Relaxed crystal structures

BaTeSe2 (Pm), relaxed in r2SCAN:
{"group": "Pm", "cell": {"a": 4.345, "b": 5.42, "c": 5.463, "beta": 90.34}, "sites": [["Ba", "1a", 0, 0, 0], ["Te", "1b", 0.3535, 0.5, 0.5416], ["Se", "1a", 0.5017, 0, 0.5008], ["Se", "1b", 0.5089, 0.5, 0.0059]]}

BaBiSe3 (P212121), relaxed in r2SCAN:
{"group": "P2_12_12_1", "cell": {"a": 4.482, "b": 16.31, "c": 17.081}, "sites": [["Ba", "4a", 0.2438, 0.0342, 0.3312], ["Ba", "4a", 0.2142, 0.8905, 0.0904], ["Bi", "4a", 0.2395, 0.7168, 0.7024], ["Bi", "4a", 0.2419, 0.6259, 0.4691], ["Se", "4a", 0.1578, 0.7662, 0.9293], ["Se", "4a", 0.1463, 0.2928, 0.6873], ["Se", "4a", 0.1923, 0.1776, 0.9055], ["Se", "4a", 0.222, 0.0981, 0.1325], ["Se", "4a", 0.2335, 0.5277, 0.0278], ["Se", "4a", 0.2335, 0.5676, 0.7719]]}
